Relaxed structures: CsSrCl3

Films of CsSrCl3 with (100) faces were cut to different thicknesses. Each has the bulk's composition, and bare surfaces. The in-plane lattice was held at the bulk's, and all atoms relaxed.

CsSrCl3 (P4/mbm), relaxed in PBEsol+D4+SOC (our DFT code):
{"group": "P4/mbm", "cell": {"a": 7.695, "c": 5.677}, "sites": [["Cl", "2b", 0, 0, 0.5], ["Cl", "4g", 0.1826, 0.6826, 0], ["Cs", "2c", 0, 0.5, 0.5], ["Sr", "2a", 0, 0, 0]]}

CsSrCl3 (P4/mbm), relaxed in MS1 (VASP):
{"group": "P4/mbm", "cell": {"a": 7.948, "c": 5.799}, "sites": [["Cl", "2b", 0, 0, 0.5], ["Cl", "4g", 0.1913, 0.6913, 0], ["Cs", "2c", 0, 0.5, 0.5], ["Sr", "2a", 0, 0, 0]]}

CsSrCl3 (P4/mbm), relaxed in BLYP (SIESTA):
{"group": "P4/mbm", "cell": {"a": 8.057, "c": 5.893}, "sites": [["Cl", "2b", 0, 0, 0.5], ["Cl", "4g", 0.1885, 0.6885, 0], ["Cs", "2c", 0, 0.5, 0.5], ["Sr", "2a", 0, 0, 0]]}

The (100) surface of CsSrCl3 (P4/mbm), 3.9 Å film, relaxed in HSE06 (our DFT code):
5
Lattice="5.768 0 0 0 7.9041 0 0 0 15.8751" pbc="T T F"
Cl 0 2.454 6.723
Sr 0 0 7.938
Cl 2.884 0 7.938
Cs 2.884 3.952 7.938
Cl 0 5.45 9.152

The (100) surface of CsSrCl3 (P4/mbm), 3.9 Å film, relaxed in PBEsol (GPAW):
5
Lattice="5.6948 0 0 0 7.7428 0 0 0 15.8751" pbc="T T F"
Cl 0 2.437 6.723
Sr 0 0 7.938
Cl 2.847 0 7.938
Cs 2.847 3.871 7.938
Cl 0 5.305 9.152

The (100) surface of CsSrCl3 (P4/mbm), 3.9 Å film, relaxed in r2SCAN (our DFT code):
5
Lattice="5.7548 0 0 0 7.8624 0 0 0 15.8751" pbc="T T F"
Cl 0 2.455 6.71
Sr 0 0 7.938
Cl 2.877 0 7.938
Cs 2.877 3.931 7.938
Cl 0 5.407 9.165

The (100) surface of CsSrCl3 (P4/mbm), 3.9 Å film, relaxed in PBEsol+D4+SOC (our DFT code):
5
Lattice="5.676 0 0 0 7.6954 0 0 0 15.8751" pbc="T T F"
Cl 0 2.428 6.717
Sr 0 0 7.938
Cl 2.838 0 7.938
Cs 2.838 3.848 7.938
Cl 0 5.267 9.158

The (100) surface of CsSrCl3 (P4/mbm), 3.9 Å film, relaxed in MS1 (VASP):
5
Lattice="5.8021 0 0 0 7.9424 0 0 0 15.8751" pbc="T T F"
Cl 0 2.466 6.705
Sr 0 0 7.938
Cl 2.901 0 7.938
Cs 2.901 3.971 7.938
Cl 0 5.476 9.17

The (100) surface of CsSrCl3 (P4/mbm), 3.9 Å film, relaxed in BLYP (SIESTA):
5
Lattice="5.8942 0 0 0 8.0533 0 0 0 15.8751" pbc="T T F"
Cl 0 2.497 6.711
Sr 0 0 7.938
Cl 2.947 0 7.938
Cs 2.947 4.026 7.938
Cl 0 5.556 9.164

The (100) surface of CsSrCl3 (P4/mbm), 7.8 Å film, relaxed in HSE06 (our DFT code):
10
Lattice="5.768 0 0 0 7.9041 0 0 0 19.7538" pbc="T T F"
Cl 0 2.132 6.449
Cs 2.884 3.756 7.337
Sr 0 0.296 8.481
Cl 0 5.372 8.649
Cl 2.884 0.298 8.671
Cl 0 1.42 11.105
Cl 2.884 4.25 11.082
Sr 0 4.249 11.272
Cs 2.884 7.708 12.416
Cl 0 6.084 13.305

The (100) surface of CsSrCl3 (P4/mbm), 7.8 Å film, relaxed in PBEsol (GPAW):
10
Lattice="5.6948 0 0 0 7.7428 0 0 0 19.7538" pbc="T T F"
Cl 0 2.097 6.478
Cs 2.847 3.664 7.389
Sr 0 0.293 8.512
Cl 0 5.231 8.62
Cl 2.847 0.329 8.751
Cl 2.847 4.2 11.003
Cl 0 1.359 11.133
Sr 0 4.164 11.242
Cs 2.847 7.535 12.365
Cl 0 5.968 13.276

The (100) surface of CsSrCl3 (P4/mbm), 7.8 Å film, relaxed in r2SCAN (our DFT code):
10
Lattice="5.7548 0 0 0 7.8624 0 0 0 19.7538" pbc="T T F"
Cl 0 2.147 6.453
Cs 2.877 3.75 7.39
Sr 0 0.291 8.468
Cl 2.877 0.277 8.687
Cl 0 5.328 8.662
Cl 0 1.397 11.092
Cl 2.877 4.208 11.066
Sr 0 4.222 11.286
Cs 2.877 7.681 12.364
Cl 0 6.078 13.301

The (100) surface of CsSrCl3 (P4/mbm), 7.8 Å film, relaxed in PBEsol+D4+SOC (our DFT code):
10
Lattice="5.676 0 0 0 7.6954 0 0 0 19.7538" pbc="T T F"
Cl 0 2.081 6.5
Cs 2.838 3.647 7.396
Sr 0 0.291 8.532
Cl 0 5.195 8.61
Cl 2.838 0.327 8.785
Cl 2.838 4.175 10.969
Cl 0 1.348 11.143
Sr 0 4.139 11.222
Cs 2.838 7.494 12.358
Cl 0 5.929 13.253

The (100) surface of CsSrCl3 (P4/mbm), 7.8 Å film, relaxed in BLYP (SIESTA):
10
Lattice="5.8942 0 0 0 8.0533 0 0 0 19.7538" pbc="T T F"
Cl 0 2.157 6.445
Cs 2.947 3.822 7.307
Sr 0 0.313 8.519
Cl 0 5.483 8.558
Cl 2.947 0.305 8.729
Cl 2.947 4.331 11.025
Cl 0 1.456 11.196
Sr 0 4.339 11.235
Cs 2.947 7.848 12.447
Cl 0 6.184 13.309

The (100) surface of CsSrCl3 (P4/mbm), 11.6 Å film, relaxed in HSE06 (our DFT code):
15
Lattice="5.768 0 0 0 7.9041 0 0 0 23.6325" pbc="T T F"
Cl 0 2.334 6.476
Cs 2.884 3.684 7.861
Sr 0 0.033 7.981
Cl 2.884 7.657 7.995
Cl 0 5.36 9.284
Cl 0 1.452 10.41
Cs 2.884 0 11.816
Sr 0 3.952 11.816
Cl 2.884 3.952 11.816
Cl 0 6.451 13.223
Cl 0 2.544 14.349
Cl 2.884 0.247 15.638
Sr 0 7.87 15.652
Cs 2.884 4.219 15.771
Cl 0 5.57 17.157

The (100) surface of CsSrCl3 (P4/mbm), 11.6 Å film, relaxed in PBEsol (GPAW):
15
Lattice="5.6948 0 0 0 7.7428 0 0 0 23.6325" pbc="T T F"
Cl 0 2.374 6.574
Sr 0 0.04 7.992
Cs 2.847 3.571 8.044
Cl 2.847 7.538 8.096
Cl 0 5.251 9.319
Cl 0 1.404 10.423
Cs 2.847 0 11.816
Sr 0 3.871 11.816
Cl 2.847 3.871 11.816
Cl 0 6.338 13.209
Cl 0 2.491 14.314
Cl 2.847 0.205 15.537
Cs 2.847 4.171 15.588
Sr 0 7.702 15.641
Cl 0 5.368 17.058

The (100) surface of CsSrCl3 (P4/mbm), 11.6 Å film, relaxed in r2SCAN (our DFT code):
15
Lattice="5.7548 0 0 0 7.8624 0 0 0 23.6325" pbc="T T F"
Cl 0 2.386 6.519
Sr 0 0.037 7.95
Cs 2.877 3.623 8.021
Cl 2.877 7.644 8.048
Cl 0 5.363 9.322
Cl 0 1.457 10.383
Cs 2.877 0 11.816
Sr 0 3.931 11.816
Cl 2.877 3.931 11.816
Cl 0 6.404 13.25
Cl 0 2.499 14.31
Cl 2.877 0.218 15.584
Cs 2.877 4.239 15.612
Sr 0 7.825 15.682
Cl 0 5.476 17.114

The (100) surface of CsSrCl3 (P4/mbm), 11.6 Å film, relaxed in PBEsol+D4+SOC (our DFT code):
15
Lattice="5.676 0 0 0 7.6954 0 0 0 23.6325" pbc="T T F"
Cl 0 2.371 6.623
Sr 0 0.037 8.02
Cs 2.838 3.55 8.095
Cl 2.838 7.482 8.15
Cl 0 5.21 9.332
Cl 0 1.386 10.445
Cs 2.838 0 11.816
Sr 0 3.847 11.816
Cl 2.838 3.847 11.816
Cl 0 6.309 13.188
Cl 0 2.485 14.301
Cl 2.838 0.213 15.483
Cs 2.838 4.144 15.538
Sr 0 7.658 15.613
Cl 0 5.324 17.01

The (100) surface of CsSrCl3 (P4/mbm), 11.6 Å film, relaxed in MS1 (VASP):
15
Lattice="5.8021 0 0 0 7.9424 0 0 0 23.6325" pbc="T T F"
Cl 0 2.352 6.432
Sr 0 0.034 7.941
Cs 2.901 3.698 7.857
Cl 2.901 7.688 7.968
Cl 0 5.393 9.276
Cl 0 1.465 10.385
Cs 2.901 0 11.816
Sr 0 3.971 11.816
Cl 2.901 3.971 11.816
Cl 0 6.477 13.247
Cl 0 2.549 14.356
Cl 2.901 0.253 15.665
Sr 0 7.908 15.692
Cs 2.901 4.244 15.775
Cl 0 5.59 17.201

The (100) surface of CsSrCl3 (P4/mbm), 11.6 Å film, relaxed in BLYP (SIESTA):
15
Lattice="5.8942 0 0 0 8.0533 0 0 0 23.6325" pbc="T T F"
Cl 0 2.356 6.397
Cs 2.947 3.775 7.772
Sr 0 0.038 7.944
Cl 2.947 7.778 7.934
Cl 0 5.425 9.213
Cl 0 1.456 10.428
Cs 2.947 0 11.816
Sr 0 4.026 11.816
Cl 2.947 4.026 11.816
Cl 0 6.597 13.205
Cl 0 2.628 14.42
Cl 2.947 0.275 15.699
Sr 0 8.015 15.689
Cs 2.947 4.278 15.86
Cl 0 5.696 17.235

The (100) surface of CsSrCl3 (P4/mbm), 15.5 Å film, relaxed in HSE06 (our DFT code):
20
Lattice="5.768 0 0 0 7.9041 0 0 0 27.5113" pbc="T T F"
Cl 0 2.399 6.428
Cs 2.884 3.755 7.782
Sr 0 0.118 7.964
Cl 2.884 7.743 7.979
Cl 0 5.419 9.212
Cl 0 1.514 10.401
Sr 0 4.055 11.746
Cl 2.884 4.03 11.798
Cs 2.884 0.08 11.894
Cl 0 6.453 13.319
Cl 0 2.501 14.192
Cs 2.884 4.032 15.617
Cl 2.884 0.078 15.713
Sr 0 0.103 15.766
Cl 0 5.466 17.11
Cl 0 1.467 18.3
Cl 2.884 3.791 19.532
Sr 0 4.07 19.547
Cs 2.884 7.707 19.73
Cl 0 6.351 21.084

The (100) surface of CsSrCl3 (P4/mbm), 15.5 Å film, relaxed in PBEsol (GPAW):
20
Lattice="5.6948 0 0 0 7.7428 0 0 0 27.5113" pbc="T T F"
Cl 0 2.411 6.551
Sr 0 0.109 8.018
Cs 2.847 3.617 7.998
Cl 2.847 7.614 8.141
Cl 0 5.281 9.256
Cl 0 1.459 10.454
Cl 2.847 3.929 11.825
Sr 0 3.975 11.775
Cs 2.847 0.082 11.905
Cl 0 6.362 13.298
Cl 0 2.49 14.214
Cs 2.847 3.954 15.606
Sr 0 0.103 15.736
Cl 2.847 0.057 15.686
Cl 0 5.33 17.057
Cl 0 1.41 18.255
Cl 2.847 3.743 19.371
Sr 0 3.981 19.494
Cs 2.847 7.489 19.513
Cl 0 6.282 20.961

The (100) surface of CsSrCl3 (P4/mbm), 15.5 Å film, relaxed in r2SCAN (our DFT code):
20
Lattice="5.7548 0 0 0 7.8624 0 0 0 27.5113" pbc="T T F"
Cl 0 2.431 6.481
Sr 0 0.108 7.952
Cs 2.877 3.669 7.973
Cl 2.877 7.731 8.079
Cl 0 5.401 9.253
Cl 0 1.515 10.387
Sr 0 4.029 11.762
Cl 2.877 3.99 11.807
Cs 2.877 0.081 11.88
Cl 0 6.424 13.316
Cl 0 2.493 14.195
Cs 2.877 4.012 15.631
Sr 0 0.097 15.749
Cl 2.877 0.058 15.705
Cl 0 5.446 17.124
Cl 0 1.47 18.258
Cl 2.877 3.799 19.433
Cs 2.877 7.6 19.538
Sr 0 4.039 19.559
Cl 0 6.362 21.03

The (100) surface of CsSrCl3 (P4/mbm), 15.5 Å film, relaxed in PBEsol+D4+SOC (our DFT code):
20
Lattice="5.676 0 0 0 7.6954 0 0 0 27.5113" pbc="T T F"
Cl 0 2.405 6.62
Sr 0 0.106 8.07
Cs 2.838 3.583 8.083
Cl 2.838 7.573 8.236
Cl 0 5.24 9.29
Cl 0 1.443 10.498
Cl 2.838 3.905 11.848
Sr 0 3.951 11.797
Cs 2.838 0.083 11.925
Cl 0 6.337 13.284
Cl 0 2.489 14.227
Cs 2.838 3.931 15.586
Sr 0 0.103 15.714
Cl 2.838 0.057 15.663
Cl 0 5.29 17.013
Cl 0 1.392 18.222
Cl 2.838 3.725 19.276
Sr 0 3.953 19.442
Cs 2.838 7.431 19.428
Cl 0 6.253 20.891

The (100) surface of CsSrCl3 (P4/mbm), 15.5 Å film, relaxed in MS1 (VASP):
20
Lattice="5.8021 0 0 0 7.9424 0 0 0 27.5113" pbc="T T F"
Cl 0 2.412 6.368
Cs 2.901 3.768 7.76
Sr 0 0.118 7.914
Cl 2.901 7.779 7.949
Cl 0 5.447 9.183
Cl 0 1.524 10.365
Sr 0 4.075 11.73
Cl 2.901 4.051 11.778
Cs 2.901 0.082 11.875
Cl 0 6.481 13.322
Cl 0 2.51 14.189
Cs 2.901 4.053 15.636
Cl 2.901 0.08 15.733
Sr 0 0.104 15.781
Cl 0 5.495 17.146
Cl 0 1.476 18.329
Cl 2.901 3.807 19.562
Sr 0 4.089 19.598
Cs 2.901 7.739 19.751
Cl 0 6.383 21.143

The (100) surface of CsSrCl3 (P4/mbm), 15.5 Å film, relaxed in BLYP (SIESTA):
20
Lattice="5.8942 0 0 0 8.0533 0 0 0 27.5113" pbc="T T F"
Cl 0 2.428 6.319
Cs 2.947 3.841 7.675
Sr 0 0.132 7.899
Cl 2.947 7.881 7.901
Cl 0 5.497 9.115
Cl 0 1.527 10.388
Sr 0 4.141 11.718
Cs 2.947 0.054 11.838
Cl 2.947 4.123 11.758
Cl 0 6.613 13.277
Cl 0 2.586 14.234
Cs 2.947 4.081 15.673
Sr 0 0.114 15.793
Cl 2.947 0.096 15.753
Cl 0 5.554 17.123
Cl 0 1.47 18.397
Cl 2.947 3.854 19.61
Sr 0 4.158 19.612
Cs 2.947 7.868 19.836
Cl 0 6.455 21.193
